Relaxed structures from a DFT study of interstitial Ag at the 30° Shockley partial in Si (Fd-3m)

They can include metastable forms and reference structures, such as a clean host or a free molecule. Learned potentials proposed many of the starting structures, and made any amorphous part.

The defect in the dipole's cell (AgSi576, charge +1), relaxed in r2SCAN:
577
Lattice="20.5541 -18.8822 0.9265 19.5229 18.8822 -0.7957 0 0 15.3992" pbc="T T T"
Si 11.993 9.027 -0.318
Si 27.567 9.826 -0.265
Si 16.5 5.887 -0.15
Si 25.379 6.674 -0.172
Si 25.362 9.022 -0.183
Si 14.233 9.806 -0.203
Si 14.261 12.173 -0.184
Si 16.55 3.531 -0.084
Si 23.223 3.531 -0.067
Si 23.171 5.884 -0.123
Si 18.725 6.666 -0.122
Si 18.707 9.023 -0.138
Si 20.931 9.806 -0.134
Si 20.94 12.162 -0.106
Si 16.503 12.948 -0.117
Si 23.159 12.949 -0.132
Si 23.194 15.305 -0.067
Si 21.016 2.74 -0.043
Si 16.563 15.307 -0.044
Si 18.804 16.104 -0.02
Si 12.379 -0.411 0.14
Si 18.914 -0.399 0.084
Si 14.551 0.389 0.069
Si 21.118 0.386 0.066
Si 12.422 -2.778 0.265
Si 25.755 -2.754 0.258
Si 28.085 -6.665 0.406
Si 10.289 -6.034 0.434
Si 10.284 -3.726 0.435
Si 30.321 -5.847 0.507
Si 30.326 -3.454 0.454
Si 8.049 -6.725 0.555
Si 5.878 -2.774 0.669
Si 32.602 -2.745 0.825
Si 5.952 -0.393 0.847
Si 3.787 0.409 0.938
Si 39.556 -0.411 1.063
Si 37.367 0.399 1.114
Si 4.065 2.763 1.16
Si 6.333 3.528 1.242
Si 32.818 -0.408 1.268
Si 6.377 5.893 1.318
Si 33.117 3.616 1.428
Si 33.134 5.955 1.477
Si 8.626 6.645 1.518
Si 28.697 6.72 1.612
Si 28.689 9.059 1.631
Si 10.875 9.835 1.58
Si 9.186 -0.625 1.716
Si 10.95 2.693 1.68
Si 30.906 2.888 1.675
Si 13.136 5.878 1.681
Si 26.503 5.899 1.74
Si 15.358 9.028 1.736
Si 13.174 3.515 1.762
Si 26.542 3.546 1.796
Si 19.842 5.88 1.812
Si 15.367 6.666 1.759
Si 22.058 6.664 1.803
Si 22.038 9.017 1.788
Si 17.59 9.807 1.783
Si 24.253 9.8 1.751
Si 24.255 12.149 1.774
Si 17.609 12.166 1.811
Si 19.838 12.951 1.828
Si 17.679 2.743 1.864
Si 24.345 2.744 1.857
Si 19.895 3.526 1.871
Si 19.889 15.308 1.898
Si 22.114 16.106 1.881
Si 15.596 -0.4 2.043
Si 22.269 -0.403 1.983
Si 28.808 -0.382 1.98
Si 11.246 0.367 2.037
Si 17.801 0.391 2.006
Si 24.474 0.391 1.952
Si 17.968 -16.114 2.091
Si 20.194 -15.318 2.074
Si 20.241 -12.961 2.148
Si 20.176 -3.537 2.115
Si 15.725 -2.754 2.129
Si 22.394 -2.756 2.122
Si 15.824 -12.154 2.201
Si 22.471 -12.179 2.166
Si 15.822 -9.805 2.228
Si 22.486 -9.82 2.196
Si 18.039 -9.025 2.191
Si 24.719 -9.042 2.245
Si 18.015 -6.672 2.179
Si 24.707 -6.68 2.224
Si 13.571 -5.904 2.242
Si 20.233 -5.891 2.171
Si 13.527 -3.551 2.192
Si 26.898 -3.531 2.225
Si 11.388 -9.062 2.347
Si 26.938 -5.895 2.304
Si 9.17 -2.884 2.327
Si 29.124 -2.711 2.31
Si 30.874 0.615 2.321
Si 29.2 -9.855 2.403
Si 11.376 -6.724 2.37
Si 31.45 -6.664 2.466
Si 6.942 -5.956 2.499
Si 6.961 -3.618 2.545
Si 33.7 -5.915 2.66
Si 33.75 -3.552 2.738
Si 7.256 0.365 2.695
Si 36.014 -2.777 2.812
Si 2.718 -0.408 2.856
Si 0.528 0.399 2.906
Si 36.278 -0.419 3.022
Si 34.118 0.412 3.123
Si 7.478 2.705 3.15
Si 34.201 2.785 3.307
Si 32.028 6.721 3.423
Si 9.748 3.431 3.536
Si 9.753 5.823 3.477
Si 29.787 6.034 3.548
Si 11.993 9.027 3.533
Si 29.774 3.726 3.561
Si 11.988 6.646 3.579
Si 14.232 9.809 3.649
Si 27.581 9.812 3.584
Si 14.318 2.735 3.729
Si 27.641 2.77 3.726
Si 16.494 5.882 3.701
Si 23.181 5.883 3.725
Si 18.72 6.664 3.729
Si 25.391 6.676 3.674
Si 18.707 9.021 3.711
Si 25.368 9.026 3.665
Si 20.931 9.806 3.715
Si 14.255 12.178 3.673
Si 20.946 12.163 3.741
Si 16.496 12.952 3.737
Si 23.168 12.95 3.715
Si 21.024 2.741 3.804
Si 16.543 3.525 3.769
Si 23.231 3.529 3.78
Si 16.55 15.312 3.813
Si 23.216 15.308 3.777
Si 18.789 16.105 3.835
Si 18.954 -0.397 3.922
Si 25.513 -0.403 3.928
Si 21.158 0.388 3.905
Si 27.681 0.405 3.873
Si 21.277 -16.116 3.992
Si 16.89 -15.308 4.039
Si 23.519 -15.322 4.019
Si 19.056 -2.75 4.029
Si 12.226 -0.429 4.047
Si 14.439 0.385 3.95
Si 16.92 -12.953 4.108
Si 23.576 -12.963 4.094
Si 19.14 -12.17 4.082
Si 19.146 -9.814 4.113
Si 21.37 -9.034 4.118
Si 21.349 -6.678 4.104
Si 16.903 -5.891 4.105
Si 23.574 -5.901 4.134
Si 16.848 -3.539 4.053
Si 23.521 -3.545 4.07
Si 12.416 -2.774 4.123
Si 25.741 -2.75 4.113
Si 25.818 -12.189 4.16
Si 12.509 -9.829 4.243
Si 25.843 -9.822 4.183
Si 14.714 -9.026 4.163
Si 14.693 -6.678 4.155
Si 28.083 -9.044 4.3
Si 28.091 -6.664 4.254
Si 10.245 -5.913 4.292
Si 10.225 -3.553 4.299
Si 30.343 -3.458 4.295
Si 8.046 -6.723 4.406
Si 30.33 -5.847 4.352
Si 5.919 -2.792 4.511
Si 6.133 -0.431 4.634
Si 32.629 -2.744 4.655
Si 3.926 0.391 4.741
Si 30.934 0.609 4.792
Si 39.488 -0.409 4.946
Si 32.989 -0.413 5.013
Si 37.294 0.399 5.009
Si 4.084 2.754 4.999
Si 6.347 3.518 5.075
Si 6.385 5.886 5.159
Si 33.134 3.624 5.255
Si 33.141 5.96 5.323
Si 30.935 2.874 5.382
Si 8.631 6.644 5.364
Si 10.874 9.838 5.43
Si 10.922 2.679 5.545
Si 13.127 5.867 5.534
Si 28.692 6.729 5.509
Si 28.687 9.065 5.506
Si 13.158 3.5 5.617
Si 26.532 3.552 5.648
Si 26.496 5.904 5.598
Si 15.361 6.658 5.609
Si 22.061 6.664 5.649
Si 15.357 9.021 5.584
Si 22.037 9.016 5.636
Si 17.59 9.803 5.632
Si 24.252 9.798 5.6
Si 24.25 12.146 5.629
Si 28.975 -0.367 5.721
Si 17.684 2.744 5.711
Si 24.338 2.745 5.717
Si 19.899 3.527 5.718
Si 19.844 5.881 5.659
Si 17.613 12.162 5.656
Si 19.842 12.95 5.673
Si 19.896 15.308 5.74
Si 22.124 16.106 5.721
Si 15.633 -0.401 5.848
Si 17.829 0.392 5.828
Si 24.434 0.392 5.845
Si 20.185 -15.318 5.931
Si 22.241 -0.404 5.863
Si 17.956 -16.115 5.95
Si 20.236 -12.96 6.001
Si 15.829 -12.15 6.048
Si 22.467 -12.174 6.019
Si 22.486 -9.815 6.047
Si 18.04 -9.024 6.043
Si 18.013 -6.672 6.033
Si 20.23 -5.892 6.023
Si 13.534 -3.555 6.041
Si 20.173 -3.538 5.968
Si 15.731 -2.754 5.971
Si 22.389 -2.756 5.976
Si 11.09 0.348 5.987
Si 15.824 -9.802 6.078
Si 24.72 -9.036 6.096
Si 24.713 -6.673 6.073
Si 13.576 -5.907 6.084
Si 26.947 -5.884 6.15
Si 26.914 -3.517 6.07
Si 29.151 -2.7 6.144
Si 11.388 -9.064 6.173
Si 11.379 -6.728 6.171
Si 29.201 -9.856 6.252
Si 31.446 -6.661 6.319
Si 9.144 -2.874 6.305
Si 6.936 -5.959 6.354
Si 6.944 -3.622 6.423
Si 33.692 -5.904 6.517
Si 33.735 -3.536 6.598
Si 7.091 0.393 6.649
Si 35.997 -2.768 6.672
Si 2.778 -0.406 6.65
Si 0.584 0.399 6.712
Si 36.163 -0.405 6.924
Si 9.141 -0.621 6.96
Si 33.961 0.426 7.022
Si 7.448 2.723 7.02
Si 34.165 2.787 7.16
Si 9.745 5.828 7.331
Si 32.03 6.724 7.271
Si 9.732 3.44 7.392
Si 29.84 3.559 7.381
Si 29.83 5.918 7.387
Si 11.984 6.647 7.429
Si 11.993 9.027 7.381
Si 27.566 9.828 7.435
Si 16.5 5.887 7.549
Si 25.379 6.675 7.527
Si 25.362 9.023 7.516
Si 14.233 9.806 7.496
Si 14.261 12.173 7.516
Si 14.331 2.735 7.575
Si 27.655 2.769 7.563
Si 16.55 3.531 7.616
Si 23.223 3.531 7.633
Si 23.171 5.884 7.578
Si 18.725 6.666 7.578
Si 18.708 9.023 7.561
Si 20.931 9.806 7.566
Si 20.94 12.162 7.593
Si 16.503 12.949 7.581
Si 23.159 12.949 7.567
Si 23.194 15.305 7.632
Si 25.627 -0.4 7.741
Si 27.834 0.423 7.652
Si 21.016 2.74 7.657
Si 16.563 15.308 7.653
Si 18.805 16.104 7.679
Si 21.291 -16.116 7.834
Si 12.379 -0.411 7.84
Si 18.915 -0.399 7.786
Si 14.551 0.389 7.768
Si 21.12 0.386 7.77
Si 16.867 -15.313 7.894
Si 23.531 -15.324 7.858
Si 23.582 -12.965 7.937
Si 19.134 -12.172 7.934
Si 16.84 -3.536 7.906
Si 23.529 -3.538 7.917
Si 19.048 -2.751 7.882
Si 16.911 -12.956 7.96
Si 25.824 -12.195 8.004
Si 19.146 -9.815 7.963
Si 25.845 -9.826 8.03
Si 14.709 -9.029 8.014
Si 21.371 -9.032 7.969
Si 14.683 -6.68 8.008
Si 21.354 -6.675 7.954
Si 16.894 -5.89 7.957
Si 23.58 -5.896 7.982
Si 12.422 -2.778 7.965
Si 25.755 -2.749 7.957
Si 12.494 -9.812 8.094
Si 28.083 -9.044 8.149
Si 28.087 -6.663 8.104
Si 10.289 -6.034 8.134
Si 10.284 -3.725 8.135
Si 30.329 -3.45 8.148
Si 30.323 -5.842 8.205
Si 8.048 -6.723 8.255
Si 5.878 -2.774 8.369
Si 32.601 -2.725 8.522
Si 5.95 -0.393 8.546
Si 3.785 0.409 8.636
Si 39.559 -0.41 8.758
Si 37.372 0.399 8.806
Si 4.064 2.763 8.859
Si 6.333 3.528 8.941
Si 32.832 -0.383 8.952
Si 6.377 5.893 9.018
Si 33.121 3.617 9.125
Si 33.137 5.955 9.175
Si 8.626 6.645 9.218
Si 30.912 2.888 9.345
Si 28.697 6.724 9.309
Si 28.688 9.062 9.331
Si 10.876 9.836 9.279
Si 9.185 -0.624 9.415
Si 10.95 2.693 9.38
Si 13.136 5.878 9.38
Si 26.503 5.903 9.44
Si 15.358 9.028 9.435
Si 13.173 3.515 9.462
Si 26.541 3.55 9.49
Si 19.842 5.88 9.512
Si 15.367 6.666 9.458
Si 22.058 6.665 9.503
Si 22.038 9.017 9.488
Si 17.59 9.807 9.482
Si 24.253 9.801 9.451
Si 24.254 12.149 9.474
Si 17.609 12.166 9.509
Si 19.838 12.952 9.527
Si 17.679 2.743 9.565
Si 24.346 2.745 9.558
Si 19.895 3.526 9.571
Si 19.89 15.309 9.597
Si 22.114 16.106 9.581
Si 15.596 -0.4 9.743
Si 22.276 -0.402 9.686
Si 28.825 -0.387 9.656
Si 11.245 0.367 9.736
Si 17.801 0.391 9.707
Si 24.484 0.392 9.652
Si 17.97 -16.115 9.788
Si 20.194 -15.318 9.773
Si 20.242 -12.961 9.847
Si 20.178 -3.536 9.815
Si 15.725 -2.753 9.829
Si 22.396 -2.754 9.822
Si 15.826 -12.152 9.9
Si 22.471 -12.179 9.865
Si 15.824 -9.804 9.927
Si 22.487 -9.819 9.896
Si 18.04 -9.024 9.891
Si 24.719 -9.042 9.944
Si 18.016 -6.671 9.879
Si 24.707 -6.68 9.923
Si 13.571 -5.904 9.942
Si 20.234 -5.89 9.87
Si 13.527 -3.551 9.892
Si 26.9 -3.531 9.922
Si 30.89 0.614 9.883
Si 11.388 -9.061 10.047
Si 26.939 -5.894 10.002
Si 9.169 -2.884 10.026
Si 29.125 -2.713 10.005
Si 29.2 -9.854 10.102
Si 11.376 -6.723 10.07
Si 31.451 -6.663 10.163
Si 6.942 -5.956 10.199
Si 6.961 -3.617 10.245
Si 33.701 -5.911 10.357
Si 33.749 -3.547 10.429
Si 7.255 0.365 10.395
Si 36.016 -2.777 10.51
Si 2.718 -0.408 10.556
Si 0.527 0.399 10.605
Si 36.302 -0.423 10.72
Si 34.144 0.391 10.792
Si 7.477 2.705 10.849
Si 34.209 2.769 10.995
Si 32.032 6.722 11.12
Si 9.748 3.431 11.236
Si 29.781 3.728 11.231
Si 9.753 5.823 11.177
Si 29.791 6.036 11.242
Si 11.993 9.027 11.232
Si 11.988 6.647 11.278
Si 14.231 9.81 11.348
Si 27.581 9.812 11.285
Si 14.317 2.735 11.429
Si 27.648 2.784 11.42
Si 16.494 5.882 11.4
Si 23.181 5.883 11.425
Si 18.72 6.665 11.428
Si 25.39 6.678 11.373
Si 18.707 9.022 11.41
Si 25.368 9.027 11.365
Si 20.93 9.807 11.415
Si 14.255 12.179 11.371
Si 20.946 12.164 11.441
Si 16.497 12.95 11.437
Si 23.168 12.951 11.415
Si 21.024 2.741 11.504
Si 16.543 3.525 11.468
Si 23.232 3.53 11.48
Si 16.552 15.31 11.51
Si 23.216 15.308 11.477
Si 18.791 16.104 11.535
Si 18.955 -0.397 11.622
Si 25.536 -0.4 11.629
Si 14.438 0.386 11.65
Si 21.159 0.389 11.604
Si 27.707 0.423 11.551
Si 21.278 -16.116 11.691
Si 16.891 -15.309 11.736
Si 23.52 -15.322 11.718
Si 19.056 -2.75 11.729
Si 12.225 -0.429 11.747
Si 16.921 -12.954 11.806
Si 23.576 -12.963 11.793
Si 19.141 -12.17 11.781
Si 19.147 -9.813 11.812
Si 21.371 -9.033 11.817
Si 21.35 -6.676 11.804
Si 16.904 -5.891 11.805
Si 23.577 -5.899 11.833
Si 16.848 -3.539 11.753
Si 23.525 -3.542 11.77
Si 12.415 -2.774 11.822
Si 25.747 -2.749 11.811
Si 25.818 -12.189 11.86
Si 12.511 -9.829 11.943
Si 25.843 -9.822 11.883
Si 14.715 -9.026 11.862
Si 14.693 -6.677 11.855
Si 28.084 -9.044 12
Si 28.091 -6.664 11.953
Si 10.245 -5.913 11.991
Si 30.331 -5.848 12.05
Si 10.225 -3.552 11.999
Si 30.345 -3.459 11.989
Si 8.046 -6.723 12.107
Si 5.919 -2.792 12.212
Si 32.631 -2.742 12.349
Si 6.132 -0.431 12.334
Si 30.955 0.614 12.348
Si 3.925 0.391 12.441
Si 33.012 -0.411 12.683
Si 39.495 -0.41 12.65
Si 37.302 0.399 12.708
Si 4.084 2.755 12.699
Si 6.347 3.518 12.775
Si 33.149 3.619 12.945
Si 6.385 5.886 12.859
Si 33.145 5.957 13.02
Si 30.946 2.882 13.053
Si 8.631 6.643 13.063
Si 10.875 9.838 13.13
Si 10.922 2.679 13.244
Si 13.127 5.867 13.234
Si 28.694 6.725 13.205
Si 28.689 9.062 13.206
Si 13.158 3.5 13.316
Si 26.534 3.553 13.346
Si 26.497 5.905 13.298
Si 15.361 6.659 13.309
Si 22.06 6.664 13.348
Si 15.356 9.022 13.283
Si 22.037 9.016 13.336
Si 17.59 9.803 13.332
Si 24.252 9.798 13.3
Si 24.25 12.146 13.328
Si 28.995 -0.382 13.413
Si 17.683 2.744 13.41
Si 24.34 2.746 13.415
Si 19.899 3.527 13.417
Si 19.844 5.881 13.359
Si 17.613 12.162 13.357
Si 19.842 12.95 13.374
Si 19.897 15.307 13.44
Si 22.124 16.106 13.421
Si 15.631 -0.401 13.547
Si 17.828 0.392 13.527
Si 24.439 0.393 13.54
Si 17.958 -16.115 13.648
Si 20.186 -15.318 13.63
Si 22.244 -0.404 13.56
Si 20.237 -12.96 13.7
Si 15.832 -12.15 13.745
Si 22.467 -12.174 13.718
Si 22.486 -9.815 13.746
Si 18.041 -9.023 13.742
Si 18.014 -6.671 13.733
Si 20.231 -5.891 13.723
Si 13.534 -3.555 13.74
Si 20.174 -3.537 13.667
Si 15.731 -2.754 13.67
Si 22.39 -2.756 13.674
Si 11.089 0.348 13.687
Si 15.825 -9.802 13.777
Si 24.72 -9.037 13.795
Si 24.713 -6.674 13.773
Si 13.576 -5.907 13.784
Si 26.948 -5.887 13.849
Si 26.913 -3.52 13.769
Si 29.155 -2.713 13.843
Si 11.389 -9.064 13.872
Si 11.379 -6.728 13.871
Si 29.201 -9.856 13.951
Si 31.446 -6.66 14.018
Si 9.143 -2.873 14.004
Si 6.936 -5.959 14.054
Si 6.943 -3.622 14.123
Si 33.692 -5.905 14.216
Si 33.737 -3.536 14.293
Si 7.091 0.393 14.349
Si 36 -2.774 14.372
Si 2.778 -0.406 14.353
Si 0.585 0.398 14.416
Si 36.177 -0.413 14.625
Si 9.141 -0.621 14.66
Si 33.967 0.419 14.71
Si 7.448 2.723 14.72
Si 34.166 2.785 14.86
Ag 30.977 0.673 15.022
Si 9.745 5.828 15.031
Si 32.036 6.724 14.967
Si 9.732 3.44 15.092
Si 29.845 3.558 15.081
Si 29.836 5.924 15.087
Si 11.984 6.647 15.129
Si 14.331 2.735 15.275
Si 27.654 2.768 15.262
Si 25.616 -0.406 15.44
Si 27.828 0.419 15.361
Si 21.291 -16.116 15.535
Si 16.869 -15.314 15.593
Si 23.531 -15.324 15.558
Si 23.581 -12.965 15.637
Si 19.134 -12.173 15.634
Si 16.84 -3.537 15.605
Si 23.527 -3.54 15.617
Si 19.048 -2.751 15.58
Si 16.91 -12.956 15.659
Si 25.824 -12.196 15.704
Si 19.146 -9.816 15.663
Si 25.844 -9.827 15.73
Si 14.71 -9.029 15.713
Si 21.37 -9.033 15.668
Si 14.683 -6.68 15.707
Si 21.353 -6.676 15.653
Si 16.894 -5.89 15.656
Si 23.58 -5.897 15.682
Si 12.495 -9.812 15.792
Si 28.083 -9.046 15.849
